Relaxed structures from a DFT study of CH2C(C)C adsorbed on Ni(111)

They can include metastable forms and reference structures, such as a clean host or a free molecule. Learned potentials proposed many of the starting structures, and made any amorphous part.

A slab (C4H2Ni64, net moment 36.9 μB), relaxed in rev-vdW-DF2 with the first 32 atoms held:
70
Lattice="9.8909 0 0 -4.9455 8.5658 0 0 0 22.5" pbc="T T F"
Ni 0 0 6
Ni 2.473 0 6
Ni 4.946 0 6
Ni 7.418 0 6
Ni -1.236 2.141 6
Ni 1.236 2.141 6
Ni 3.709 2.141 6
Ni 6.182 2.141 6
Ni -2.473 4.283 6
Ni 0 4.283 6
Ni 2.473 4.283 6
Ni 4.946 4.283 6
Ni -3.709 6.424 6
Ni -1.236 6.424 6
Ni 1.236 6.424 6
Ni 3.709 6.424 6
Ni 0 1.428 8.019
Ni 2.473 1.428 8.019
Ni 4.946 1.428 8.019
Ni 7.418 1.428 8.019
Ni -1.236 3.569 8.019
Ni 1.236 3.569 8.019
Ni 3.709 3.569 8.019
Ni 6.182 3.569 8.019
Ni -2.473 5.71 8.019
Ni 0 5.71 8.019
Ni 2.473 5.71 8.019
Ni 4.946 5.71 8.019
Ni -3.709 7.852 8.019
Ni -1.236 7.852 8.019
Ni 1.236 7.852 8.019
Ni 3.709 7.852 8.019
Ni 1.241 0.708 10.049
Ni 6.153 0.728 9.976
Ni 8.694 0.727 9.975
Ni 2.478 2.856 10.036
Ni -1.228 4.992 10.033
Ni 6.187 4.991 10.033
Ni -2.466 7.139 10.036
Ni 0.011 7.139 10.043
Ni 2.48 7.102 9.984
Ni 4.949 7.136 10.043
Ni 3.715 0.709 10.051
Ni -0.005 2.849 10.063
Ni 4.96 2.849 10.063
Ni 7.424 2.834 10.061
Ni 1.24 5.003 10.057
Ni 3.718 5.001 10.056
Ni 7.428 0.022 11.799
Ni 2.481 0.003 12.041
Ni 1.247 2.14 12.037
Ni 3.713 2.143 12.036
Ni -2.463 4.293 12.028
Ni 0.013 4.278 12.045
Ni 2.481 4.288 12.039
Ni 4.952 4.278 12.044
Ni -3.67 6.398 12.033
Ni -1.254 6.4 12.032
Ni -1.243 2.163 12.145
Ni 6.206 2.163 12.144
Ni -4.885 8.555 12.14
Ni -0.041 8.559 12.143
Ni 1.22 6.415 12.173
Ni 3.744 6.411 12.17
C 1.305 7.93 13.23
C 3.665 7.926 13.23
C 7.433 0.043 13.749
C 7.432 1.505 13.907
H 6.522 1.939 14.356
H 8.345 1.94 14.351

A slab (C4H2Ni64, net moment 37 μB), relaxed in rev-vdW-DF2 with the first 32 atoms held:
70
Lattice="9.8909 0 0 -4.9455 8.5658 0 0 0 22.5" pbc="T T F"
Ni 0 0 6
Ni 2.473 0 6
Ni 4.946 0 6
Ni 7.418 0 6
Ni -1.236 2.141 6
Ni 1.236 2.141 6
Ni 3.709 2.141 6
Ni 6.182 2.141 6
Ni -2.473 4.283 6
Ni 0 4.283 6
Ni 2.473 4.283 6
Ni 4.946 4.283 6
Ni -3.709 6.424 6
Ni -1.236 6.424 6
Ni 1.236 6.424 6
Ni 3.709 6.424 6
Ni 0 1.428 8.019
Ni 2.473 1.428 8.019
Ni 4.946 1.428 8.019
Ni 7.418 1.428 8.019
Ni -1.236 3.569 8.019
Ni 1.236 3.569 8.019
Ni 3.709 3.569 8.019
Ni 6.182 3.569 8.019
Ni -2.473 5.71 8.019
Ni 0 5.71 8.019
Ni 2.473 5.71 8.019
Ni 4.946 5.71 8.019
Ni -3.709 7.852 8.019
Ni -1.236 7.852 8.019
Ni 1.236 7.852 8.019
Ni 3.709 7.852 8.019
Ni 3.716 0.711 10.036
Ni 8.661 0.671 9.974
Ni 2.479 2.847 10.043
Ni 4.95 2.849 10.042
Ni 0.036 2.867 9.967
Ni 7.393 2.868 9.967
Ni 1.237 4.992 10.045
Ni 3.714 4.994 10.026
Ni 6.192 4.993 10.044
Ni -2.464 7.131 10.038
Ni 0.003 7.131 10.039
Ni 2.472 7.138 10.049
Ni 1.227 0.714 10.08
Ni 6.204 0.715 10.078
Ni -1.231 4.972 10.087
Ni 4.959 7.14 10.051
Ni 8.664 2.108 11.79
Ni 3.719 2.131 12.04
Ni 2.507 4.295 12.027
Ni 4.928 4.297 12.026
Ni -3.696 6.427 12.04
Ni -1.226 6.42 12.05
Ni 1.241 6.427 12.042
Ni 3.719 6.402 12.024
Ni -2.457 8.552 12.039
Ni 0.004 8.553 12.041
Ni 1.297 2.135 12.148
Ni 6.142 2.138 12.145
Ni 2.506 8.535 12.146
Ni 0.037 4.285 12.175
Ni 7.402 4.288 12.173
Ni 4.931 8.537 12.158
C -0.05 2.765 13.226
C 7.488 2.765 13.225
C 8.663 2.083 13.749
C 8.667 0.624 13.924
H 7.753 0.192 14.367
H 9.575 0.196 14.382

A slab (C4H2Ni64, net moment 36.8 μB), relaxed in rev-vdW-DF2 with the first 32 atoms held:
70
Lattice="9.8909 0 0 -4.9455 8.5658 0 0 0 22.5" pbc="T T F"
Ni 0 0 6
Ni 2.473 0 6
Ni 4.946 0 6
Ni 7.418 0 6
Ni -1.236 2.141 6
Ni 1.236 2.141 6
Ni 3.709 2.141 6
Ni 6.182 2.141 6
Ni -2.473 4.283 6
Ni 0 4.283 6
Ni 2.473 4.283 6
Ni 4.946 4.283 6
Ni -3.709 6.424 6
Ni -1.236 6.424 6
Ni 1.236 6.424 6
Ni 3.709 6.424 6
Ni 0 1.428 8.019
Ni 2.473 1.428 8.019
Ni 4.946 1.428 8.019
Ni 7.418 1.428 8.019
Ni -1.236 3.569 8.019
Ni 1.236 3.569 8.019
Ni 3.709 3.569 8.019
Ni 6.182 3.569 8.019
Ni -2.473 5.71 8.019
Ni 0 5.71 8.019
Ni 2.473 5.71 8.019
Ni 4.946 5.71 8.019
Ni -3.709 7.852 8.019
Ni -1.236 7.852 8.019
Ni 1.236 7.852 8.019
Ni 3.709 7.852 8.019
Ni 1.248 0.725 10.031
Ni 3.715 0.712 10.032
Ni 4.962 2.849 10.046
Ni 7.425 2.849 10.036
Ni 0.008 2.853 10.037
Ni 3.716 4.949 9.978
Ni -1.222 4.997 10.035
Ni 6.188 5.002 10.049
Ni -0.006 7.134 10.037
Ni 2.444 7.146 9.966
Ni 4.983 7.156 9.979
Ni 6.196 0.703 10.061
Ni 8.646 0.693 10.068
Ni 2.484 2.869 10.062
Ni 1.26 5.003 10.071
Ni -2.48 7.125 10.072
Ni 3.749 6.428 11.795
Ni 0.051 0.041 12.028
Ni 4.924 0.008 12.032
Ni -1.22 2.126 12.041
Ni 3.733 2.131 12.031
Ni 6.213 2.114 12.045
Ni 1.258 2.151 12.045
Ni -2.42 4.257 12.033
Ni 0.007 4.274 12.033
Ni -1.243 6.418 12.044
Ni -2.466 8.563 12.038
Ni 5.022 4.246 12.118
Ni 1.202 6.444 12.117
Ni 2.482 4.253 12.232
Ni 6.182 6.42 12.238
Ni 2.497 8.533 12.226
C 4.773 5.733 13.231
C 2.624 6.967 13.217
C 3.398 5.828 13.754
C 2.708 4.632 14.2
H 3.325 3.854 14.659
H 1.723 4.775 14.655

A slab (C4H2Ni64, net moment 37 μB), relaxed in rev-vdW-DF2 with the first 32 atoms held:
70
Lattice="9.8909 0 0 -4.9455 8.5658 0 0 0 22.5" pbc="T T F"
Ni 0 0 6
Ni 2.473 0 6
Ni 4.946 0 6
Ni 7.418 0 6
Ni -1.236 2.141 6
Ni 1.236 2.141 6
Ni 3.709 2.141 6
Ni 6.182 2.141 6
Ni -2.473 4.283 6
Ni 0 4.283 6
Ni 2.473 4.283 6
Ni 4.946 4.283 6
Ni -3.709 6.424 6
Ni -1.236 6.424 6
Ni 1.236 6.424 6
Ni 3.709 6.424 6
Ni 0 1.428 8.019
Ni 2.473 1.428 8.019
Ni 4.946 1.428 8.019
Ni 7.418 1.428 8.019
Ni -1.236 3.569 8.019
Ni 1.236 3.569 8.019
Ni 3.709 3.569 8.019
Ni 6.182 3.569 8.019
Ni -2.473 5.71 8.019
Ni 0 5.71 8.019
Ni 2.473 5.71 8.019
Ni 4.946 5.71 8.019
Ni -3.709 7.852 8.019
Ni -1.236 7.852 8.019
Ni 1.236 7.852 8.019
Ni 3.709 7.852 8.019
Ni 3.705 0.716 10.03
Ni 6.185 0.717 10.024
Ni 0.011 2.849 10.036
Ni 7.428 2.847 10.033
Ni 4.95 2.852 10.028
Ni -1.224 4.992 10.033
Ni 3.716 4.981 10.002
Ni -2.468 7.136 10.028
Ni -0.002 7.134 10.024
Ni 2.454 7.149 9.991
Ni 4.962 7.14 10.002
Ni 1.233 0.707 10.063
Ni 8.677 0.695 10.062
Ni 2.477 2.862 10.063
Ni 1.264 4.986 10.062
Ni 6.186 4.994 10.051
Ni 3.656 6.455 11.94
Ni 2.508 0.002 12.032
Ni 7.393 0.021 12.018
Ni -1.214 2.128 12.04
Ni 3.725 2.11 12.032
Ni 6.2 2.137 12.031
Ni -2.434 4.261 12.028
Ni 0.023 4.27 12.04
Ni -1.223 6.41 12.031
Ni 1.206 6.436 12.018
Ni 0.008 8.561 12.023
Ni 1.247 2.135 12.051
Ni 4.981 4.25 12.098
Ni -3.664 6.41 12.098
Ni 2.496 4.281 12.227
Ni -4.932 8.546 12.227
C 3.814 5.075 13.261
C 4.929 7.008 13.261
C 4.336 6.062 14.226
C 4.211 6.134 15.571
H 3.69 5.351 16.121
H 4.628 6.977 16.121

A slab (C4H2Ni64, net moment 37.1 μB), relaxed in rev-vdW-DF2 with the first 32 atoms held:
70
Lattice="9.8909 0 0 -4.9455 8.5658 0 0 0 22.5" pbc="T T F"
Ni 0 0 6
Ni 2.473 0 6
Ni 4.946 0 6
Ni 7.418 0 6
Ni -1.236 2.141 6
Ni 1.236 2.141 6
Ni 3.709 2.141 6
Ni 6.182 2.141 6
Ni -2.473 4.283 6
Ni 0 4.283 6
Ni 2.473 4.283 6
Ni 4.946 4.283 6
Ni -3.709 6.424 6
Ni -1.236 6.424 6
Ni 1.236 6.424 6
Ni 3.709 6.424 6
Ni 0 1.428 8.019
Ni 2.473 1.428 8.019
Ni 4.946 1.428 8.019
Ni 7.418 1.428 8.019
Ni -1.236 3.569 8.019
Ni 1.236 3.569 8.019
Ni 3.709 3.569 8.019
Ni 6.182 3.569 8.019
Ni -2.473 5.71 8.019
Ni 0 5.71 8.019
Ni 2.473 5.71 8.019
Ni 4.946 5.71 8.019
Ni -3.709 7.852 8.019
Ni -1.236 7.852 8.019
Ni 1.236 7.852 8.019
Ni 3.709 7.852 8.019
Ni 1.247 0.714 10.033
Ni 3.721 0.717 10.033
Ni 6.183 0.716 10.032
Ni 8.657 0.713 10.033
Ni 4.951 2.847 10.006
Ni 0.006 2.855 10.036
Ni 2.479 2.861 10.043
Ni 7.425 2.859 10.043
Ni 3.689 5 10.011
Ni 6.212 4.999 10.009
Ni -2.458 7.139 10.027
Ni 0.004 7.125 10.031
Ni 2.467 7.139 10.027
Ni 4.951 7.127 10.028
Ni -1.237 4.98 10.069
Ni 1.248 4.981 10.071
Ni -1.202 2.123 12.035
Ni 1.22 2.125 12.035
Ni 0.008 4.277 12.05
Ni 4.955 4.367 11.955
Ni -1.231 6.415 12.038
Ni 1.243 6.417 12.038
Ni -3.687 6.466 12.015
Ni 3.7 6.467 12.016
Ni -4.937 8.563 12.027
Ni -2.457 8.563 12.031
Ni 0.009 8.554 12.018
Ni 2.475 8.564 12.03
Ni 3.695 2.117 12.1
Ni 6.211 2.117 12.097
Ni 2.494 4.276 12.228
Ni 7.415 4.275 12.224
C 3.84 3.531 13.269
C 6.078 3.53 13.269
C 4.96 3.567 14.23
C 4.959 3.709 15.576
H 4.02 3.765 16.126
H 5.898 3.772 16.126
